Relaxed structures from a DFT study of an O vacancy holding one H in amorphous In-Ga oxide (In:Ga = 3:1)

They can include metastable forms and reference structures, such as a clean host or a free molecule. Learned potentials proposed many of the starting structures, and made any amorphous part.

A periodic cell (Ga18HIn54O107, charge +1), relaxed in r2SCAN:
180
Lattice="13.3473 0 0 0 13.3473 0 0 0 13.3473" pbc="T T T"
In 8.5 12.17 0.139
O 3.695 4.971 0.255
O 10.218 0.214 0.402
In 10.027 4.328 0.416
Ga 5.588 5.205 0.427
In 7.899 7.189 0.417
O 4.136 0.657 0.521
O 7.306 0.641 0.6
O 1.8 1.681 0.773
In 3.679 2.802 0.832
O 5.693 3.435 0.893
In 10.413 9.819 0.871
In 0.276 11.012 0.97
O 11.986 4.181 1.133
In 1.914 5.873 1.115
In 2.985 9.201 1.215
O 6.91 11.176 1.256
O 9.274 6.007 1.392
O 0.09 6.943 1.353
H 9.919 2.771 1.47
O 6.251 6.504 1.541
In 13.329 2.542 1.622
In 7.364 2.476 1.757
O 8.929 8.623 1.804
In 2.53 13.251 1.817
O 9.536 11.53 1.933
O 5.006 9.352 1.98
O 3.226 11.232 2.077
O 3.127 7.229 2.242
O 11.96 10.084 2.215
Ga 10.398 13.248 2.303
O 1.251 9.51 2.355
O 11.768 1.299 2.523
O 1.109 4.446 2.472
O 0.738 12.311 2.584
In 12.498 5.372 2.786
Ga 9.566 7.148 2.831
In 8.014 10.313 2.913
O 3.623 2.994 2.978
In 12.965 8.326 2.98
In 5.098 11.296 3.04
O 9.013 0.929 3.075
O 8.314 3.801 3.092
In 5.412 7.573 3.094
O 11.31 7.078 3.201
O 6.29 1.62 3.359
O 1.04 1.811 3.389
In 10.214 2.704 3.354
O 3.955 13.3 3.515
Ga 4.554 1.687 3.813
O 11.334 12.454 3.817
In 13.108 0.307 3.94
O 6.796 8.941 3.928
In 1.897 10.917 3.851
Ga 7.503 5.163 4.008
Ga 11.376 10.66 3.996
O 6.87 11.77 3.965
O 11.814 3.827 4.06
O 5.729 5.635 4.096
In 1.963 3.487 4.216
O 8.424 6.78 4.177
In 2.399 7.118 4.188
O 0.38 6.669 4.267
O 9.641 10.053 4.345
In 7.502 0.316 4.433
O 12.746 9.638 4.709
O 3.891 10.93 4.835
O 4.237 7.738 4.94
O 2.005 9.117 5.109
O 2.723 5.274 5.215
O 1.577 12.552 5.2
O 3.949 1.689 5.618
O 10.041 2.227 5.595
O 7.901 4.619 5.696
In 7.519 8.159 5.679
Ga 3.884 9.367 5.836
In 3.75 12.854 5.79
O 12.51 0.849 5.874
In 4.733 5.726 5.942
Ga 9.27 11.023 5.868
O 8.713 12.791 5.99
O 7.081 1.771 6.088
In 12.009 3.11 6.064
O 0.748 3.562 6.071
Ga 8.466 2.99 6.176
In 0.382 5.747 6.214
Ga 0.488 9.214 6.179
O 10.962 11.354 6.448
O 11.7 5.319 6.532
O 5.672 9.4 6.506
O 5.721 12.717 6.618
In 10.693 0.22 6.692
O 6.336 6.876 6.877
O 8.273 9.878 6.873
In 0.539 12.742 6.976
In 5.055 2.298 7.249
O 9.043 7.109 7.198
O 0.437 7.671 7.154
O 0.362 10.597 7.364
O 5.454 4.315 7.455
In 7.717 5.468 7.618
Ga 10.768 6.466 7.573
O 3.305 9.362 7.634
In 6.415 10.956 7.612
In 7.467 0.457 7.684
O 3.862 6.524 7.782
O 8.492 3.54 7.934
O 2.703 12.42 7.859
O 1.021 1.141 8.113
O 11.8 2.493 8.132
In 1.38 3.212 8.249
O 0.968 5.223 8.178
In 5.126 8.239 8.218
O 11.251 8.233 8.188
In 11.815 10.682 8.265
O 12.165 12.773 8.286
O 9.478 0.759 8.361
In 9.041 8.792 8.596
O 3.294 2.253 8.673
Ga 2.33 6.28 8.741
Ga 3.186 10.817 8.758
O 5.91 1.288 8.857
O 7.487 12.164 9.007
Ga 2.491 0.47 9.135
In 10.142 3.196 9.064
O 10.44 5.421 9.129
O 6.995 8.908 9.115
In 13.128 8.02 9.213
O 4.969 11.046 9.178
In 5.092 5.328 9.352
O 10.023 10.626 9.414
In 12.709 1.006 9.554
O 7.207 5.912 9.638
O 3.074 4.932 9.829
O 1.715 7.629 9.762
In 9.512 12.63 9.889
O 0.309 2.821 10.219
O 4.759 7.483 10.229
O 12.654 9.941 10.171
O 2.371 10.352 10.323
In 5.794 12.628 10.307
O 3.738 0.218 10.519
In 4.686 2.221 10.47
O 9.472 7.953 10.527
O 1.083 13.272 10.527
O 8.949 2.879 10.669
Ga 10.548 6.407 10.714
O 11.156 0.357 10.824
O 5.702 3.961 10.78
In 6.846 7.694 10.816
O 12.33 6.942 10.87
In 2.945 8.456 11.211
In 10.754 9.582 11.206
In 7.748 4.502 11.271
In 0.793 11.224 11.388
O 8.354 12.975 11.522
O 6.082 1.103 11.598
In 2.619 4.809 11.768
O 3.161 2.658 11.941
Ga 0.108 3.027 11.973
O 9.672 5.413 11.966
In 8.156 1.577 12.073
In 2.387 0.618 12.213
O 5.662 11.843 12.27
O 6.707 5.953 12.41
O 1.977 6.858 12.456
O 7.218 8.716 12.545
O 9.585 10.65 12.522
Ga 11.639 0.141 12.601
In 13.284 7.656 12.686
O 12.447 11.806 12.715
O 0.901 4.363 12.825
O 4.018 9.099 12.793
O 1.001 9.536 12.845
O 12.646 1.727 12.912
O 11.421 8.562 12.916
Ga 5.706 0.115 13.161
O 8.187 3.338 13.206
O 1.794 12.233 13.184
In 5.788 10.01 13.32

A periodic cell (Ga18HIn54O107, charge +1), relaxed in HSE06:
180
Lattice="13.3473 0 0 0 13.3473 0 0 0 13.3473" pbc="T T T"
In 8.535 12.181 0.138
O 3.675 4.962 0.268
O 10.254 0.195 0.412
In 10.01 4.34 0.428
Ga 5.568 5.21 0.432
In 7.855 7.197 0.432
O 4.152 0.666 0.516
O 7.309 0.652 0.589
O 1.81 1.674 0.792
In 3.675 2.795 0.853
O 5.677 3.448 0.909
In 10.405 9.803 0.862
In 0.285 11.021 0.977
O 11.972 4.177 1.145
In 1.919 5.909 1.118
In 3.003 9.209 1.249
O 6.972 11.142 1.197
O 0.098 6.958 1.349
O 9.229 6.009 1.385
H 9.904 2.776 1.462
O 6.193 6.542 1.521
In 13.317 2.539 1.601
In 7.346 2.482 1.749
O 8.93 8.615 1.801
In 2.556 13.225 1.786
O 9.555 11.519 1.932
O 5.025 9.373 1.996
O 3.229 11.219 2.096
O 11.966 10.066 2.187
O 3.111 7.251 2.26
Ga 10.415 13.246 2.303
O 1.252 9.526 2.361
O 11.765 1.312 2.524
O 1.115 4.482 2.455
O 0.763 12.328 2.582
In 12.5 5.363 2.786
Ga 9.565 7.139 2.824
In 8.014 10.32 2.894
O 3.612 2.961 2.997
In 12.973 8.32 2.973
O 9.034 0.923 3.077
O 8.3 3.794 3.085
In 5.422 7.593 3.113
In 5.08 11.294 3.071
O 11.318 7.068 3.154
In 10.206 2.707 3.346
O 6.292 1.613 3.36
O 0.972 1.882 3.403
O 3.948 13.286 3.506
Ga 4.556 1.66 3.824
O 11.376 12.44 3.784
In 13.11 0.326 3.926
O 6.828 8.935 3.932
Ga 11.37 10.65 3.949
In 1.897 10.929 3.858
O 6.865 11.795 3.899
Ga 7.518 5.157 4.025
O 11.763 3.86 4.073
O 5.755 5.67 4.104
In 1.949 3.523 4.19
O 8.451 6.767 4.193
In 2.395 7.118 4.203
O 0.384 6.665 4.282
O 9.639 10.075 4.333
In 7.524 0.319 4.41
O 12.713 9.613 4.695
O 4.227 7.746 4.941
O 3.885 10.924 4.85
O 1.99 9.124 5.11
O 2.754 5.269 5.188
O 1.592 12.549 5.212
O 3.997 1.63 5.64
O 10.035 2.227 5.594
O 7.871 4.586 5.707
In 7.524 8.154 5.684
Ga 3.876 9.363 5.849
In 3.764 12.83 5.821
O 12.494 0.836 5.86
In 4.74 5.728 5.935
Ga 9.27 11.017 5.868
O 8.701 12.777 5.958
O 7.09 1.748 6.104
In 11.996 3.108 6.053
O 0.727 3.582 6.057
Ga 8.466 2.972 6.204
In 0.358 5.756 6.234
Ga 0.46 9.209 6.166
O 5.668 9.384 6.521
O 10.937 11.373 6.48
O 11.7 5.317 6.567
O 5.724 12.643 6.646
In 10.681 0.221 6.694
O 6.345 6.87 6.868
O 8.282 9.858 6.87
In 0.532 12.743 6.962
O 9.049 7.099 7.223
O 0.417 7.676 7.159
In 5.061 2.302 7.258
O 0.33 10.6 7.336
O 5.434 4.312 7.446
In 7.719 5.473 7.611
Ga 10.775 6.474 7.598
O 3.313 9.357 7.643
In 7.435 0.396 7.665
In 6.417 10.906 7.661
O 3.88 6.512 7.793
O 8.53 3.578 7.937
O 2.698 12.412 7.877
O 1.018 1.137 8.102
O 11.753 2.475 8.117
In 1.377 3.197 8.215
O 1.034 5.207 8.155
In 5.123 8.219 8.215
O 11.256 8.23 8.202
O 9.441 0.692 8.337
In 11.812 10.707 8.274
O 12.186 12.779 8.275
In 9.051 8.79 8.602
O 3.281 2.26 8.677
O 5.893 1.27 8.838
Ga 2.352 6.282 8.766
Ga 3.178 10.806 8.769
O 7.458 12.148 9.04
Ga 2.48 0.473 9.138
In 10.164 3.263 9.084
O 7.001 8.894 9.105
O 10.482 5.436 9.161
In 13.136 8.045 9.222
O 4.954 11.026 9.2
In 5.105 5.31 9.348
O 10.024 10.632 9.417
In 12.701 1.004 9.536
O 7.197 5.917 9.636
O 1.719 7.636 9.763
O 3.108 4.974 9.88
In 9.498 12.627 9.891
O 0.273 2.825 10.183
O 4.759 7.504 10.228
O 12.649 9.955 10.163
O 2.357 10.343 10.331
In 5.758 12.616 10.305
O 3.733 0.229 10.518
In 4.687 2.213 10.468
O 9.494 7.963 10.525
O 1.091 13.292 10.535
O 8.958 2.896 10.663
O 5.739 3.929 10.736
Ga 10.569 6.426 10.741
O 11.172 0.336 10.809
In 6.827 7.692 10.805
O 12.349 6.968 10.879
In 2.947 8.455 11.225
In 10.76 9.588 11.201
In 7.757 4.51 11.276
In 0.805 11.236 11.4
O 8.397 13 11.543
O 6.085 1.086 11.578
In 2.606 4.8 11.79
O 3.169 2.655 11.944
Ga 0.089 3.029 11.936
In 8.136 1.592 12.049
O 9.692 5.4 11.966
In 2.395 0.629 12.215
O 5.646 11.846 12.266
O 6.7 5.934 12.418
O 1.974 6.865 12.466
O 7.184 8.693 12.534
O 9.616 10.659 12.519
Ga 11.65 0.143 12.586
In 13.285 7.681 12.695
O 12.494 11.834 12.72
O 0.877 4.356 12.791
O 3.999 9.12 12.815
O 0.978 9.557 12.847
O 12.656 1.732 12.895
O 11.416 8.563 12.903
Ga 5.718 0.115 13.152
O 8.181 3.331 13.196
O 1.824 12.245 13.187
In 5.785 10.018 13.309
